Relaxed point defects in MgSnAs2 (P-4m2)

Each is one defect in a periodic cell, named by the atoms that it adds and removes. Nearby atoms may have rearranged, and its site needn't be the most stable one. Unless it was free, the lattice is the bulk crystal's, which may come from another functional.

One interstitial Sn atom (As24Mg12Sn13, charge +1, atomic moments summing to 0.6 μB), relaxed in r2SCAN:
49
Lattice="-4.2387 -8.4773 -6.1304 4.2387 -8.4773 6.1304 -8.4773 4.2387 6.1304" pbc="T T T"
Sn -6.364 -6.366 -3.101
Sn -2.068 -10.96 -2.706
Sn -2.067 -5.922 -2.72
As -2.086 -8.421 -1.623
As -6.265 -4.209 -1.602
As -6.365 -8.446 -1.503
As -2.129 -13.137 -1.352
As -2.12 -3.76 -1.35
Mg -8.347 -4.251 -0.156
Mg -4.2 -8.458 -0.087
Mg -8.482 -8.434 -0.024
Mg -4.267 -4.171 0.048
As -4.241 -10.577 1.425
As -0.037 -10.589 1.359
As -4.224 -6.348 1.43
As -0.046 -6.307 1.387
As -4.264 -2.056 1.506
As 0.111 -14.821 1.594
As -8.521 -6.364 1.575
As -8.514 -2.12 1.571
As 0.088 -2.033 1.621
Sn -10.613 -4.209 1.717
Sn -6.359 -10.567 2.997
Sn -2.117 -10.564 2.974
Sn -6.312 -6.346 3.035
Sn -2.12 -6.34 3.013
Sn -6.334 -2.101 3.096
Sn -2.147 -2.086 3.067
As 2 -8.453 4.502
As -6.367 -12.704 4.582
As -6.349 -8.472 4.576
As -2.143 -8.47 4.56
As -6.309 -4.243 4.611
As -2.093 -4.232 4.579
As -6.372 0.014 4.647
Mg 4.089 -8.441 5.932
Mg -8.466 -4.201 6.03
Mg -8.415 -8.547 6.109
Mg -4.245 -8.53 6.079
Mg -0.06 -8.46 6.087
Mg -4.186 -4.254 6.087
Mg -0.054 -4.266 6.159
Mg -8.433 0.146 6.169
As -4.226 -2.113 7.547
As -4.223 -6.39 7.559
As -0.028 -6.375 7.623
Sn -6.388 -6.239 9.037
Sn -6.386 -2.19 9.04
Sn -2.143 -6.392 9.177

As in place of one Mg atom (As25Mg11Sn12, charge +3), relaxed in r2SCAN:
48
Lattice="-4.2387 -8.4773 -6.1304 4.2387 -8.4773 6.1304 -8.4773 4.2387 6.1304" pbc="T T T"
Sn -6.468 -6.405 -3.07
As -6.431 -4.264 -1.554
As -2.224 -4.313 -1.557
As -2.163 -12.632 -1.529
As -6.357 -8.494 -1.525
As -2.124 -8.477 -1.503
Mg -4.27 -12.664 -0.006
Mg -4.255 -8.503 0.016
Mg -4.328 -4.288 -0.014
Mg -8.443 -4.27 0.12
As -0.032 -14.881 1.394
As -0.004 -2.068 1.38
As -4.27 -10.605 1.548
As -0.009 -10.626 1.517
As -8.393 -6.411 1.504
As -4.215 -6.378 1.485
As 0.034 -6.329 1.51
As -4.288 -2.159 1.461
As -8.423 -2.101 1.48
Sn -10.495 -6.292 3.032
Sn -2.102 -6.341 3.038
Sn -10.524 -2.187 3.023
Sn -2.206 -2.088 3.028
Sn -2.132 -10.59 3.069
Sn -6.379 -10.502 3.098
Sn -6.289 -6.35 3.089
Sn -6.349 -2.162 3.095
As -1.994 -8.458 4.596
As -2.087 -4.202 4.562
As -6.406 -12.708 4.74
As 2.13 -8.472 4.706
As -6.269 -8.44 4.681
As -6.346 -4.254 4.659
As -6.347 -0.045 4.654
Mg -8.462 -8.421 6.003
Mg -8.528 -0.057 5.996
Mg -4.11 -8.463 6.124
As 4.22 -8.475 6.118
Mg -4.196 -4.22 6.098
Mg -4.225 -0.033 6.136
Mg -8.458 -4.241 6.154
Mg -0.033 -8.448 6.289
As -4.24 -6.338 7.626
As -0.105 -6.281 7.662
As -4.214 -2.14 7.656
Sn -6.344 -6.436 9.168
Sn -2.204 -6.43 9.24
Sn -6.316 -2.026 9.185

Mg in place of one As atom (As23Mg13Sn12, charge +1), loosely relaxed in r2SCAN:
48
Lattice="-4.2387 -8.4773 -6.1304 4.2387 -8.4773 6.1304 -8.4773 4.2387 6.1304" pbc="T T T"
Sn -6.385 -6.582 -3.518
As -6.336 -4.408 -1.699
As -6.411 -8.457 -1.61
As -2.067 -8.502 -1.551
As -2.108 -4.366 -1.577
As -2.234 -12.75 -1.544
Mg -4.265 -8.496 -0.155
Mg -8.344 -4.329 -0.018
Mg -4.258 -4.255 0.018
Mg 0.031 -16.794 0.118
Mg -0.05 -4.255 0.056
As -4.308 -10.606 1.403
As -4.234 -6.424 1.421
As -8.251 -2.2 1.437
As 0.002 -6.455 1.472
As -8.454 -6.426 1.497
As -4.202 -2.151 1.5
As 0.003 -2.043 1.483
As 0.011 -10.766 1.61
Sn -10.526 -2.331 2.715
Mg 0.05 -13.084 2.929
Sn -6.361 -10.635 3.045
Sn -2.275 -10.621 3.049
Sn -10.59 -6.371 3.037
Sn -6.312 -6.381 3.021
Sn -2.137 -6.406 3.01
Sn -6.278 -2.162 3.108
Sn -2.109 -2.145 3.07
As -6.246 -8.508 4.598
As -2.143 -8.514 4.579
As -6.318 -4.309 4.639
As -2.13 -4.293 4.568
As -6.321 -12.674 4.716
As 2.126 -8.431 4.733
As -6.408 -0.056 4.695
Mg -8.48 -8.211 5.722
Mg -0.082 -8.519 6.139
Mg -8.457 -4.356 6.094
Mg -4.204 -4.279 6.132
Mg -0.088 -4.309 6.142
Mg -4.228 -0.039 6.103
Mg -4.182 -8.506 6.201
As -0.251 -6.404 7.609
As -4.239 -2.156 7.626
As -4.245 -6.362 7.68
Sn -6.361 -2.163 9.17
Sn -2.192 -6.38 9.321
Sn -6.248 -6.332 9.318

Mg in place of one As atom (As23Mg13Sn12, charge +3), relaxed in r2SCAN:
48
Lattice="-4.2387 -8.4773 -6.1304 4.2387 -8.4773 6.1304 -8.4773 4.2387 6.1304" pbc="T T T"
Sn -6.336 -6.531 -3.314
As -2.26 -12.764 -1.597
As -6.412 -8.483 -1.584
As -6.338 -4.345 -1.625
As -2.108 -4.295 -1.558
As -2.196 -8.567 -1.527
Mg -0.029 -8.594 -0.016
Mg -4.34 -8.493 -0.019
Mg -8.386 -4.323 0.016
Mg -4.29 -4.261 0.074
Mg 0.01 -4.266 0.088
As -4.273 -10.631 1.42
As -8.329 -2.168 1.447
As -0.036 -6.464 1.458
As -8.456 -6.41 1.501
As -4.249 -6.406 1.467
As -4.245 -2.139 1.505
As -0.055 -2.057 1.479
As 0.01 -10.786 1.575
Mg 0.032 -13.038 2.948
Sn -6.358 -10.626 3.014
Sn -10.612 -6.41 2.978
Sn -2.144 -6.398 3.032
Sn -2.254 -10.587 3.065
Sn -6.333 -6.388 3.051
Sn -10.271 -2.266 3.12
Sn -6.286 -2.159 3.14
Sn -2.143 -2.164 3.079
As -6.251 -12.696 4.632
As -6.272 -8.529 4.595
As -2.133 -8.5 4.602
As 2.081 -8.463 4.623
As -6.388 -4.304 4.648
As -2.152 -4.292 4.586
As -6.396 -0.022 4.653
Mg -8.518 -8.234 5.68
Mg -0.048 -8.531 6.118
Mg -4.242 -4.252 6.104
Mg -0.07 -4.284 6.11
Mg -4.255 -0.021 6.132
Mg -4.209 -8.486 6.154
As -4.152 -6.356 7.608
As -0.071 -6.398 7.569
As -4.232 -2.149 7.598
Sn -6.37 -2.164 9.107
Sn -2.086 -6.382 9.242
Sn -6.203 -6.307 9.18
Mg -4.207 -4.337 12.078

Mg in place of one As atom (As23Mg13Sn12, charge -1), relaxed in r2SCAN:
48
Lattice="-4.2387 -8.4773 -6.1304 4.2387 -8.4773 6.1304 -8.4773 4.2387 6.1304" pbc="T T T"
Sn -6.098 -6.36 -3.083
Sn -2.151 -10.501 -2.985
As -2.13 -8.31 -1.585
As -2.136 -4.394 -1.597
As -6.377 -8.466 -1.459
As -6.344 -4.251 -1.47
As -2.005 -12.752 -1.422
Mg -4.207 -8.467 -0.036
Mg -0.049 -8.526 -0.031
Mg -8.478 -8.443 0.041
Mg -4.192 -4.231 -0.021
Mg -0.058 -4.192 -0.029
Mg -8.406 -4.241 0.06
Mg -2.152 -14.838 0.185
As -0.04 -10.736 1.44
As -4.213 -10.576 1.492
As -4.24 -6.358 1.497
As 0.036 -6.359 1.47
As -8.407 -2.12 1.507
As -4.226 -2.148 1.542
As -0.01 -1.988 1.466
As -8.482 -6.358 1.571
Sn -10.819 -2.121 2.682
Sn -2.093 -6.353 3.031
Sn -2.108 -10.656 3.08
Sn 2.048 -10.686 3.132
Sn -6.309 -10.583 3.071
Sn -6.339 -6.346 3.103
Sn -6.362 -2.132 3.095
Sn -2.105 -2.057 3.084
As -2.067 -8.48 4.574
As -2.105 -4.227 4.588
As -6.286 -12.683 4.654
As -6.259 -8.491 4.655
As 2.235 -8.458 4.719
As -6.342 -4.243 4.687
As -6.365 -0.005 4.679
Mg -8.269 -8.742 6.242
Mg -4.125 -8.489 6.164
Mg -0.056 -8.516 6.191
Mg -4.198 -4.252 6.151
Mg -0.07 -4.223 6.165
Mg -8.267 -12.443 6.282
As -4.193 -2.116 7.64
As -4.297 -6.356 7.666
As -0.068 -6.355 7.74
Sn -6.321 -2.131 9.188
Sn -2.22 -6.36 9.26

Mg in place of one As atom (As23Mg13Sn12, charge +2, atomic moments summing to 0.6 μB), relaxed in r2SCAN:
48
Lattice="-4.2387 -8.4773 -6.1304 4.2387 -8.4773 6.1304 -8.4773 4.2387 6.1304" pbc="T T T"
Sn -6.385 -6.53 -3.367
As -2.234 -12.758 -1.561
As -6.405 -8.466 -1.586
As -6.334 -4.354 -1.637
As -2.094 -4.325 -1.561
As -2.121 -8.516 -1.54
Mg -4.282 -8.492 -0.084
Mg -8.366 -4.318 0.019
Mg -0.018 -4.266 0.071
Mg -4.245 -4.247 0.051
As -4.286 -10.615 1.41
As -4.241 -6.409 1.447
As -8.307 -2.179 1.449
As -0.016 -6.46 1.467
As -8.461 -6.418 1.504
As -4.236 -2.141 1.513
As -0.018 -2.07 1.499
As 0.009 -10.775 1.593
Sn -10.489 -2.282 2.866
Mg 0.038 -13.046 2.961
Sn -6.358 -10.628 3.02
Sn -10.596 -6.381 3.03
Sn -6.326 -6.384 3.036
Sn -2.139 -6.392 3.023
Sn -2.265 -10.593 3.061
Sn -6.305 -2.165 3.125
Sn -2.132 -2.147 3.073
As -6.255 -12.699 4.644
As -6.259 -8.522 4.593
As -2.133 -8.497 4.593
As -6.359 -4.309 4.646
As -2.144 -4.281 4.581
As 2.105 -8.451 4.666
As -6.398 -0.038 4.669
Mg -8.489 -8.247 5.727
Mg -0.054 -8.535 6.125
Mg -8.486 -4.354 6.107
Mg -4.228 -4.264 6.116
Mg -0.074 -4.288 6.121
Mg -4.246 -0.026 6.123
Mg -4.195 -8.505 6.172
As -4.203 -6.363 7.633
As -0.154 -6.403 7.571
As -4.238 -2.153 7.61
Sn -6.367 -2.157 9.138
Sn -6.227 -6.331 9.249
Sn -2.137 -6.394 9.259
Mg -4.184 -4.313 12.145

Sn in place of one Mg atom (As48Mg23Sn25, charge +2), relaxed in r2SCAN:
96
Lattice="0 8.4773 12.2608 8.4773 -12.716 0 8.4773 12.716 0" pbc="T T T"
Mg 8.469 -4.257 0.007
Mg 8.474 0.006 0.009
Mg 4.253 4.254 0
Mg 8.472 4.264 0.013
Mg 12.695 4.255 0
Mg 4.292 0 0.081
Mg 12.655 0.004 0.083
As 8.473 -10.547 1.502
As 8.474 -6.387 1.497
As 4.274 -2.141 1.495
As 8.479 -2.128 1.487
As 12.684 -2.14 1.494
As 4.27 2.142 1.498
As 8.476 2.136 1.496
As 12.684 2.144 1.5
As 4.236 6.361 1.494
As 8.473 6.395 1.503
As 12.717 6.36 1.496
As 8.475 10.545 1.499
Sn 6.354 -6.351 3.061
Sn 10.595 -6.351 3.057
Sn 6.387 -2.119 3.082
Sn 10.568 -2.117 3.082
Sn 2.192 2.101 3.085
Sn 6.38 2.125 3.09
Sn 10.569 2.127 3.09
Sn 14.757 2.102 3.09
Sn 6.348 6.357 3.064
Sn 10.598 6.358 3.06
Sn 6.281 10.614 3.085
Sn 10.671 10.613 3.08
As 6.353 -4.242 4.639
As 10.596 -4.243 4.636
As 6.355 -0.002 4.643
As 10.594 -0.001 4.642
As 2.102 4.234 4.608
As 14.842 4.234 4.614
As 6.347 4.252 4.643
As 10.592 4.253 4.641
As 6.367 8.488 4.619
As 10.578 8.489 4.616
As 6.353 12.711 4.648
As 10.596 12.712 4.643
Mg 8.475 -4.243 6.121
Mg 4.249 -0.007 6.149
Mg 8.474 0.012 6.133
Mg 4.217 4.247 6.128
Mg 12.72 4.249 6.127
Mg 8.469 4.252 6.134
Mg 4.236 8.481 6.125
Mg 8.473 8.49 6.134
Mg 12.706 8.484 6.122
Mg 8.475 12.712 6.145
Mg 8.473 16.937 6.121
Mg 12.696 -0.01 6.151
As 8.476 -6.36 7.616
As 8.481 -2.126 7.621
As 4.235 2.126 7.614
As 8.476 2.128 7.617
As 12.715 2.125 7.611
As 4.235 6.372 7.636
As 8.474 6.369 7.621
As 12.712 6.374 7.635
As 4.24 10.579 7.647
As 8.48 10.597 7.629
As 12.717 10.583 7.646
As 8.477 14.835 7.621
Sn 6.371 -2.047 9.178
Sn 10.585 -2.048 9.181
Sn 6.355 2.147 9.179
Sn 10.595 2.148 9.179
Sn 2.105 6.292 9.177
Sn 14.841 6.291 9.173
Sn 6.364 6.359 9.203
Sn 10.581 6.361 9.202
Sn 6.369 10.602 9.208
Sn 10.587 10.605 9.209
Sn 6.351 14.811 9.178
Sn 10.597 14.812 9.182
As 6.333 0.03 10.761
As 10.616 0.032 10.762
As 6.36 4.244 10.761
As 10.581 4.245 10.761
As 2.179 8.478 10.766
As 6.345 8.479 10.763
As 10.604 8.48 10.762
As 14.764 8.479 10.764
As 6.364 12.717 10.765
As 10.584 12.717 10.768
As 6.327 16.928 10.756
As 10.611 16.929 10.761
Mg 8.472 0.041 12.184
Mg 8.465 16.914 12.181
Mg 4.25 4.225 12.256
Mg 12.689 4.226 12.256
Sn 16.947 8.478 12.257

Mg in place of one Sn atom (As48Mg25Sn23, charge -2), relaxed in r2SCAN:
96
Lattice="0 8.4773 12.2608 8.4773 -12.716 0 8.4773 12.716 0" pbc="T T T"
Mg 8.444 -8.518 0.036
Mg 4.229 -4.235 0.008
Mg 8.463 -4.245 0.012
Mg 12.713 -4.245 0.015
Mg 4.25 0.042 0.048
Mg 8.469 0.013 0.01
Mg 12.706 0.013 0.01
Mg 16.926 0.04 0.044
Mg 4.261 4.2 0.041
Mg 8.471 8.48 0.01
As 8.501 -10.595 1.499
As 8.486 -6.358 1.5
As 4.22 -2.123 1.501
As 8.469 -2.114 1.496
As 12.719 -2.113 1.497
As 4.213 2.123 1.505
As 8.478 2.123 1.51
As 12.709 2.124 1.507
As 8.467 6.35 1.495
As 4.221 6.359 1.503
As 12.715 6.35 1.492
As 8.492 10.592 1.502
Sn 6.297 2.121 3.008
Sn 14.891 2.121 3.002
Sn 6.365 -6.368 3.067
Sn 10.59 -6.397 3.125
Sn 6.338 -2.109 3.07
Sn 10.592 -2.114 3.068
Mg 2.115 2.118 3.076
Sn 10.593 2.116 3.054
Sn 6.339 6.348 3.072
Sn 10.59 6.348 3.065
Sn 6.37 10.608 3.07
Sn 10.592 10.634 3.129
As 6.354 -4.24 4.635
As 10.59 -4.22 4.626
As 6.348 0.012 4.628
As 10.594 0.003 4.634
As 2.111 4.234 4.615
As 6.34 4.226 4.63
As 10.59 4.229 4.63
As 14.836 4.226 4.624
As 6.349 8.479 4.636
As 10.591 8.452 4.625
As 6.362 12.731 4.625
As 10.594 12.72 4.619
Mg 8.519 -8.436 6.09
Mg 8.477 -4.231 6.136
Mg 4.185 -0.033 6.096
Mg 8.463 -0.004 6.123
Mg 12.723 -0.005 6.122
Mg 8.461 4.232 6.113
Mg 12.717 4.23 6.113
Mg 4.175 4.28 6.093
Mg 4.223 8.487 6.136
Mg 8.476 8.476 6.129
Mg 12.704 8.473 6.129
Mg 8.522 12.688 6.096
As 8.462 -6.352 7.638
As 8.479 -2.115 7.642
As 4.233 2.125 7.578
As 8.479 2.118 7.621
As 12.712 2.117 7.622
As 8.476 6.347 7.618
As 12.71 6.345 7.619
As 4.246 6.366 7.637
As 4.235 10.602 7.643
As 8.457 10.593 7.636
As 12.733 10.59 7.636
As 8.478 14.845 7.579
Sn 6.357 -2.125 9.22
Sn 10.594 -2.12 9.228
Sn 6.332 2.12 9.171
Sn 10.594 2.106 9.208
Sn 2.114 6.372 9.205
Sn 6.358 6.36 9.201
Sn 10.591 6.353 9.194
Sn 14.824 6.361 9.203
Sn 6.355 10.59 9.221
Sn 10.593 10.597 9.187
Sn 6.376 14.837 9.174
Sn 10.594 14.841 9.161
As 10.59 12.726 10.748
As 6.353 0.019 10.754
As 10.592 0.004 10.794
As 6.35 4.231 10.759
As 10.59 4.238 10.77
As 2.113 8.472 10.794
As 6.347 8.459 10.778
As 10.589 8.475 10.761
As 14.828 8.463 10.777
As 6.352 12.736 10.755
As 6.352 16.948 10.762
As 10.589 16.947 10.756
Mg 8.471 12.706 12.26
Mg 12.709 12.707 12.257
